Relaxed structures: R-3c FeBO3(10-14) on Cmcm Al2TiO5(010)

2 cells of FeBO3(10-14) on 2 of Al2TiO5(010), with [20-2-1] along [100]; the film is strained by +4.5% and +0.2% in the plane and −1.4% along its normal. The learned potential PET-MAD placed the film on the substrate, for up to three pairs of terminations. DFT then relaxed up to 6 Å on each side of the interface, with the rest of the substrate held and the rest of the film rigid, and the same atoms of each slab alone.

The interface (32 Al, 28 B, 28 Fe, 164 O and 16 Ti atoms), relaxed in r2SCAN+rVV10:
268
Lattice="7.1802 0 0 0 9.6411 0 0 0 50.4" pbc="T T F"
O 3.589 0.972 7.198
O 7.179 0.972 7.198
O 3.586 3.851 7.195
O 7.177 3.851 7.195
Ti 3.589 2.413 8.219
Ti 7.179 2.413 8.219
Al 3.589 5.256 8.272
Al 7.179 5.256 8.272
Al 0 9.207 8.275
Al 3.59 9.207 8.275
O 1.794 5.519 8.465
O 5.384 5.519 8.465
O 1.795 8.951 8.47
O 5.385 8.951 8.47
O 3.589 7.234 8.92
O 7.179 7.234 8.92
O 1.794 2.412 9.157
O 5.384 2.412 9.157
Ti 1.795 7.231 9.739
Ti 5.385 7.231 9.739
O 3.589 0.617 9.781
O 7.179 0.617 9.781
O 3.589 4.205 9.778
O 7.179 4.205 9.778
Al 1.793 0.648 10.151
Al 5.384 0.648 10.151
Al 1.793 4.171 10.151
Al 5.383 4.171 10.151
O 1.794 5.931 11.012
O 5.384 5.931 11.012
O 1.793 8.529 11.014
O 5.383 8.529 11.014
O 1.794 1.138 11.886
O 5.384 1.138 11.886
O 1.794 3.681 11.885
O 5.384 3.681 11.885
Al 1.795 5.361 12.76
Al 5.385 5.361 12.76
Al 1.795 9.101 12.76
Al 5.385 9.101 12.76
Ti 1.795 2.41 13.176
Ti 5.385 2.41 13.176
O 0 5.46 13.197
O 3.59 5.46 13.197
O 0 9.002 13.197
O 3.59 9.002 13.197
O 1.795 7.231 13.638
O 5.385 7.231 13.638
O 0 2.41 13.926
O 3.59 2.41 13.926
O 1.795 0.639 14.367
O 5.385 0.639 14.367
O 1.795 4.182 14.367
O 5.385 4.182 14.367
Ti 0 7.231 14.388
Ti 3.59 7.231 14.388
Al 0 0.54 14.804
Al 3.59 0.54 14.804
Al 0 4.28 14.804
Al 3.59 4.28 14.804
O 0 5.948 15.699
O 3.59 5.948 15.699
O 0 8.514 15.699
O 3.59 8.514 15.699
O 0 1.127 16.529
O 3.59 1.127 16.529
O 0 3.693 16.529
O 3.59 3.693 16.529
Al 0 5.361 17.424
Al 3.59 5.361 17.424
Al 0 9.101 17.424
Al 3.59 9.101 17.424
Ti 0 2.41 17.839
Ti 3.59 2.41 17.839
O 1.795 5.46 17.86
O 5.385 5.46 17.86
O 1.795 9.002 17.86
O 5.385 9.002 17.86
O 0 7.231 18.302
O 3.59 7.231 18.302
O 1.795 2.41 18.589
O 5.385 2.41 18.589
O 0 0.639 19.031
O 3.59 0.639 19.031
O 0 4.182 19.031
O 3.59 4.182 19.031
Ti 1.795 7.231 19.052
Ti 5.385 7.231 19.052
Al 1.795 0.54 19.468
Al 5.385 0.54 19.468
Al 1.795 4.28 19.468
Al 5.385 4.28 19.468
O 1.772 5.977 20.378
O 5.406 5.96 20.358
O 1.794 8.491 20.389
O 5.38 8.495 20.357
O 1.731 1.108 21.173
O 5.469 1.08 21.187
O 1.7 3.741 21.193
O 5.46 3.701 21.155
Al 5.395 5.462 22.101
Al 5.349 8.979 22.092
Al 1.774 5.503 22.151
Al 1.832 8.971 22.158
Ti 1.747 2.415 22.405
Ti 5.457 2.408 22.412
O 3.571 5.365 22.419
O 3.603 9.126 22.487
O 0.004 5.63 22.64
O 7.161 8.877 22.617
O 5.29 7.216 23.025
O 3.604 2.426 23.107
O 0.015 2.363 23.256
O 1.924 7.275 23.306
O 1.785 0.715 23.635
O 5.45 4.103 23.578
O 5.4 0.743 23.713
O 1.776 4.077 23.725
Al 3.6 4.188 23.774
Al 0.004 0.548 23.932
Al 3.571 0.673 23.921
Ti 6.985 7.262 24.09
Al 7.169 4.213 24.187
Ti 3.628 7.237 24.367
O 3.934 5.369 25.002
O 0.31 5.783 25.118
O 3.661 8.989 25.093
O 0.218 9.01 25.248
O 5.535 7.429 25.372
O 3.067 1.844 25.932
O 6.694 3.442 25.898
O 2.863 6.905 26.185
O 5.816 1.285 26.611
B 5.801 2.676 26.647
B 2.191 2.591 26.69
O 2.161 3.983 26.706
B 5.411 7.194 26.708
Fe 3.935 0.217 26.82
Fe 0.387 0.263 26.945
Fe 3.867 4.998 26.866
Fe 0.329 5.116 26.921
B 2.028 7.623 26.954
O 5.657 5.899 27.111
O 2.111 8.983 27.107
O 1.263 1.945 27.527
O 4.875 3.31 27.485
O 1.073 6.888 27.649
O 4.916 8.148 27.571
O 3.677 0.922 28.689
O 0.068 4.353 28.726
O 3.56 5.791 28.685
O 0.004 9.178 28.708
O 6.329 1.653 29.432
Fe 0.974 2.641 29.447
Fe 4.553 2.647 29.418
O 2.744 3.654 29.428
B 2.777 0.21 29.475
B 6.307 0.266 29.48
B 2.719 5.047 29.478
B 6.335 5.064 29.495
Fe 0.921 7.466 29.515
Fe 4.552 7.459 29.46
O 2.781 8.461 29.524
O 6.34 6.451 29.555
O 1.863 0.931 30.232
O 5.415 4.351 30.237
O 1.837 5.742 30.282
O 5.434 9.202 30.276
O 4.251 1.968 31.328
O 0.646 3.328 31.32
O 4.251 6.789 31.328
O 0.646 8.149 31.32
Fe 1.564 0.244 32.12
Fe 5.154 0.242 32.121
O 6.963 1.224 32.127
B 6.946 2.62 32.12
B 3.36 2.686 32.118
O 3.343 4.084 32.113
Fe 1.564 5.065 32.12
Fe 5.154 5.062 32.121
O 6.963 6.044 32.127
B 6.946 7.441 32.12
B 3.36 7.507 32.118
O 3.343 8.905 32.113
O 2.481 1.979 32.919
O 6.055 3.339 32.91
O 2.481 6.799 32.919
O 6.055 8.16 32.91
O 4.849 0.918 33.955
O 1.274 4.378 33.963
O 4.849 5.738 33.955
O 1.274 9.199 33.963
O 0.367 1.674 34.748
O 0.367 6.494 34.748
B 3.97 0.21 34.755
B 0.384 0.276 34.753
Fe 2.178 2.652 34.756
Fe 5.768 2.655 34.755
O 3.987 3.634 34.762
B 3.97 5.031 34.755
B 0.384 5.096 34.753
Fe 2.178 7.473 34.756
Fe 5.768 7.475 34.755
O 3.987 8.454 34.762
O 3.079 0.929 35.545
O 3.079 5.749 35.545
O 6.685 4.389 35.555
O 6.685 9.209 35.555
O 5.478 1.968 36.598
O 1.873 3.328 36.59
O 5.478 6.789 36.598
O 1.873 8.149 36.59
Fe 2.792 0.244 37.391
Fe 6.381 0.242 37.391
O 1.01 1.224 37.397
B 0.993 2.62 37.391
B 4.588 2.686 37.388
O 4.571 4.084 37.383
Fe 2.792 5.065 37.391
Fe 6.381 5.062 37.391
O 1.01 6.044 37.397
B 0.993 7.441 37.391
B 4.588 7.507 37.388
O 4.571 8.905 37.383
O 3.708 1.979 38.19
O 0.102 3.339 38.181
O 3.708 6.799 38.19
O 0.102 8.16 38.181
O 6.096 0.932 39.179
O 2.504 4.38 39.18
O 6.096 5.753 39.179
O 2.504 9.201 39.18
B 5.196 0.219 39.945
B 1.605 0.276 39.944
B 5.196 5.04 39.945
B 1.605 5.097 39.944
O 1.615 1.666 40.007
Fe 6.99 2.634 40.003
Fe 3.4 2.684 40.004
O 5.205 3.651 40.006
O 1.615 6.486 40.007
Fe 3.4 7.505 40.004
Fe 6.99 7.455 40.003
O 5.205 8.471 40.006
O 4.283 0.953 40.682
O 0.693 4.362 40.682
O 4.283 5.773 40.682
O 0.693 9.183 40.682
O 6.707 1.913 41.84
O 3.117 3.404 41.843
O 6.707 6.734 41.84
O 3.117 8.224 41.843
Fe 0.423 0.149 42.463
Fe 4.014 0.348 42.464
Fe 0.423 4.97 42.463
Fe 4.014 5.168 42.464
O 2.166 1.314 42.719
B 5.744 2.58 42.666
B 2.153 2.738 42.668
O 5.758 4.003 42.719
O 2.166 6.134 42.719
B 5.744 7.4 42.666
B 2.153 7.558 42.668
O 5.758 8.824 42.719
O 4.851 1.806 43.322
O 1.257 3.511 43.321
O 4.851 6.627 43.322
O 1.257 8.331 43.321

The strained slab of R-3c FeBO3(10-14) alone (28 B, 28 Fe and 84 O atoms), relaxed in r2SCAN+rVV10:
140
Lattice="7.1802 0 0 0 9.6411 0 0 0 30.24" pbc="T T F"
O 3.068 1.798 6.51
O 6.657 3.489 6.509
O 3.068 6.618 6.51
O 6.658 8.309 6.509
O 5.771 1.291 7.096
O 2.182 3.995 7.097
O 5.772 6.112 7.097
O 2.181 8.816 7.097
B 2.178 2.589 7.161
B 5.768 2.697 7.16
B 2.178 7.41 7.161
B 5.769 7.518 7.161
Fe 0.349 0.13 7.321
Fe 3.94 0.337 7.321
Fe 0.349 4.949 7.321
Fe 3.94 5.157 7.321
O 1.23 1.93 7.976
O 4.82 3.355 7.976
O 1.23 6.751 7.976
O 4.821 8.176 7.976
O 3.658 0.942 9.132
O 0.064 4.344 9.133
O 3.656 5.763 9.132
O 0.063 9.165 9.132
O 6.334 1.635 9.844
Fe 0.969 2.61 9.832
Fe 4.56 2.677 9.832
O 2.743 3.652 9.842
O 6.333 6.456 9.845
Fe 0.968 7.431 9.831
Fe 4.56 7.498 9.832
O 2.743 8.473 9.843
B 2.75 0.213 9.884
B 6.337 0.254 9.885
B 2.749 5.034 9.884
B 6.338 5.074 9.885
O 1.853 0.929 10.648
O 5.441 4.36 10.65
O 1.853 5.75 10.648
O 5.44 9.181 10.649
O 4.245 1.962 11.693
O 0.64 3.322 11.685
O 4.245 6.783 11.693
O 0.64 8.143 11.685
Fe 1.559 0.239 12.485
Fe 5.149 0.236 12.486
O 6.958 1.218 12.492
B 6.941 2.615 12.485
B 3.355 2.68 12.483
O 3.338 4.078 12.478
Fe 1.559 5.059 12.485
Fe 5.149 5.057 12.486
O 6.958 6.038 12.492
B 6.941 7.435 12.485
B 3.355 7.501 12.483
O 3.338 8.899 12.478
O 2.476 1.973 13.285
O 6.05 3.333 13.275
O 2.476 6.793 13.285
O 6.05 8.154 13.275
O 4.844 0.912 14.32
O 1.269 4.373 14.328
O 4.844 5.733 14.32
O 1.269 9.193 14.328
B 3.964 0.204 15.121
B 0.379 0.27 15.119
O 0.362 1.668 15.113
Fe 2.172 2.646 15.121
Fe 5.763 2.649 15.121
O 3.982 3.628 15.127
B 3.964 5.025 15.121
B 0.379 5.091 15.119
O 0.362 6.488 15.113
Fe 2.172 7.467 15.121
Fe 5.763 7.47 15.121
O 3.982 8.448 15.127
O 3.073 0.923 15.91
O 6.68 4.383 15.92
O 3.073 5.744 15.91
O 6.68 9.204 15.92
O 5.473 1.962 16.963
O 1.868 3.322 16.955
O 5.473 6.783 16.963
O 1.868 8.143 16.955
O 4.566 4.078 17.749
O 4.566 8.899 17.749
Fe 2.787 0.239 17.756
Fe 6.376 0.236 17.756
O 1.005 1.218 17.762
B 0.988 2.615 17.756
B 4.582 2.68 17.754
Fe 2.787 5.059 17.756
Fe 6.376 5.057 17.756
O 1.005 6.038 17.762
B 0.988 7.435 17.756
B 4.582 7.501 17.754
O 0.097 3.333 18.546
O 0.097 8.154 18.546
O 3.703 1.973 18.555
O 3.703 6.793 18.555
O 6.091 0.926 19.544
O 2.499 4.374 19.545
O 6.091 5.747 19.544
O 2.499 9.195 19.545
B 5.191 0.213 20.311
B 1.6 0.27 20.31
B 5.191 5.034 20.311
B 1.6 5.091 20.31
O 1.61 1.66 20.372
Fe 6.984 2.628 20.369
Fe 3.395 2.679 20.369
O 5.2 3.645 20.371
O 1.61 6.481 20.372
Fe 6.984 7.449 20.369
Fe 3.395 7.499 20.369
O 5.2 8.465 20.371
O 4.278 0.947 21.048
O 0.687 4.357 21.047
O 4.278 5.767 21.048
O 0.687 9.177 21.047
O 6.701 1.908 22.206
O 3.112 3.398 22.209
O 6.701 6.728 22.206
O 3.112 8.219 22.209
Fe 0.418 0.143 22.829
Fe 4.009 0.342 22.829
Fe 0.418 4.964 22.829
Fe 4.009 5.162 22.829
B 5.739 2.574 23.031
B 2.148 2.732 23.033
B 5.739 7.395 23.031
B 2.148 7.553 23.033
O 2.161 1.308 23.084
O 5.752 3.997 23.084
O 2.161 6.129 23.084
O 5.752 8.818 23.084
O 4.845 1.8 23.687
O 1.252 3.505 23.687
O 4.845 6.621 23.687
O 1.252 8.325 23.687
